Relaxed surfaces of HgBe2Te3 (Imm2)

Miller indices refer to the conventional cell with roughly a = 4.1 Å, b = 12.5 Å, c = 6.0 Å. A slab's termination, or an adsorbate's site, needn't be the most stable one. Unless it was free, the lattice is the bulk crystal's, which may come from another functional.

A (100) slab (10 Be, 5 Hg and 15 Te atoms), relaxed in r2SCAN+rVV10:
30
Lattice="5.9926 0 0 0 12.4995 0 0 0 22.5323" pbc="T T F"
Te 4.914 6.25 6.76
Te 4.377 2.381 7.057
Te 4.377 10.118 7.057
Hg 5.66 0 7.563
Be 5.751 4.216 7.654
Be 5.751 8.283 7.654
Hg 3.187 6.25 9.002
Te 1.985 0 9.106
Be 3.16 2.148 9.166
Te 1.513 3.988 9.244
Te 1.513 8.511 9.244
Be 3.16 10.351 9.166
Hg 0.163 0 11.266
Te 4.487 2.295 11.266
Be 0.135 4.149 11.266
Te 4.907 6.25 11.266
Be 0.135 8.35 11.266
Te 4.487 10.204 11.266
Te 1.513 3.988 13.288
Te 1.513 8.511 13.288
Te 1.985 0 13.427
Be 3.16 2.148 13.366
Be 3.16 10.351 13.366
Hg 3.187 6.25 13.53
Be 5.751 4.216 14.878
Be 5.751 8.283 14.878
Hg 5.66 0 14.969
Te 4.377 2.381 15.475
Te 4.377 10.118 15.475
Te 4.914 6.25 15.773

A (010) slab (4 Be, 2 Hg and 6 Te atoms), relaxed in r2SCAN+rVV10 with the first 4 atoms held:
12
Lattice="4.1362 0 0 0 5.9926 0 0 0 24.6259" pbc="T T F"
Te 2.068 1.407 11.07
Be 0 0.059 11.246
Hg 2.068 2.989 13.38
Te 0 4.891 13.38
Te 2.068 2.087 6.923
Hg 0 0.447 7.68
Be 2.068 3.015 9.163
Te 0 4.37 9.459
Be 0 0.029 15.548
Te 2.068 1.371 15.677
Be 2.068 3.388 16.898
Te 0 4.481 17.439

A (132) slab (10 Be, 5 Hg and 15 Te atoms), relaxed in r2SCAN+rVV10 with the first 6 atoms held:
30
Lattice="7.2329 0 0 0.1172 10.2142 0 0 0 23.1028" pbc="T T F"
Te 3.531 7.675 11.324
Hg 6.053 3.367 11.497
Be 3.65 10.139 11.517
Te 1.472 4.266 11.551
Be 1.287 6.734 11.568
Te 5.857 0.579 11.779
Te 5.896 0.97 7.019
Te 4.061 7.803 7.246
Te 1.252 3.785 7.298
Hg 1.732 6.45 7.744
Be 6.265 3.157 7.871
Be 4.097 10.104 7.885
Te 4.702 4.345 9.224
Hg 7.266 10.194 9.33
Be 2.435 3.373 9.413
Be 4.834 6.826 9.367
Te 2.588 0.917 9.502
Te 7.171 7.411 9.651
Te 2.238 0.823 13.403
Be 2.369 3.269 13.641
Te 0.222 7.624 13.627
Be 0.116 10.107 13.708
Hg 4.709 6.844 13.78
Te 4.684 4.013 13.872
Be 6.387 3.003 15.153
Be 1.508 6.43 15.228
Hg 3.989 9.896 15.355
Te 1.215 4.084 15.643
Te 6.376 0.726 15.847
Te 3.428 7.354 16.265

A (130) slab (20 Be, 10 Hg and 30 Te atoms), relaxed in r2SCAN+rVV10:
60
Lattice="5.9926 0 0 0 17.6128 0 0 0 29.008" pbc="T T F"
Hg 0.173 5.962 8.112
Te 2.144 4.254 8.334
Te 1.288 9.95 8.39
Te 4.33 1.212 8.458
Te 4.813 13.348 8.504
Be 0.025 17.384 8.592
Te 4.227 7.598 8.771
Te 1.673 15.907 8.827
Be 5.639 11.328 9.311
Hg 2.705 11.961 9.717
Hg 0.162 2.902 9.942
Be 3.089 5.809 10.05
Be 0.055 8.68 10.099
Be 0.023 14.632 10.232
Be 3.102 17.449 10.154
Te 1.427 7.074 11.379
Te 4.884 10.359 11.47
Te 1.911 1.408 11.579
Te 4.461 4.474 11.634
Te 4.46 15.969 11.555
Te 1.422 13.355 11.809
Be 0.074 5.772 12.945
Be 3.108 2.943 13.037
Hg 2.921 8.764 12.989
Hg 0.056 0.01 13.143
Be 0.081 11.772 13.073
Be 3.081 14.636 13.073
Te 1.435 4.226 14.305
Te 4.92 7.382 14.38
Te 4.431 13.048 14.38
Te 1.435 10.457 14.628
Te 1.923 16.124 14.628
Te 4.431 1.666 14.703
Hg 3.053 5.883 15.865
Be 0.085 8.869 15.935
Be 3.077 11.733 15.935
Be 0.112 2.949 15.971
Hg 5.917 14.741 16.019
Be 3.07 0.12 16.063
Te 4.419 10.15 17.199
Te 1.465 1.419 17.374
Te 4.907 4.484 17.429
Te 1.464 7.536 17.453
Te 1.888 13.146 17.538
Te 4.423 16.431 17.629
Be 3.019 8.873 18.776
Be 0.106 6.056 18.854
Be 3.052 14.825 18.909
Be 0.092 0.083 18.958
Hg 3.158 2.99 19.066
Hg 5.701 11.544 19.291
Be 2.643 12.177 19.697
Te 4.669 7.598 20.181
Te 1.231 15.907 20.237
Be 3.021 6.121 20.416
Te 1.334 4.68 20.55
Te 1.816 10.157 20.504
Te 4.285 13.555 20.618
Te 5.141 1.638 20.674
Hg 3.169 17.543 20.896
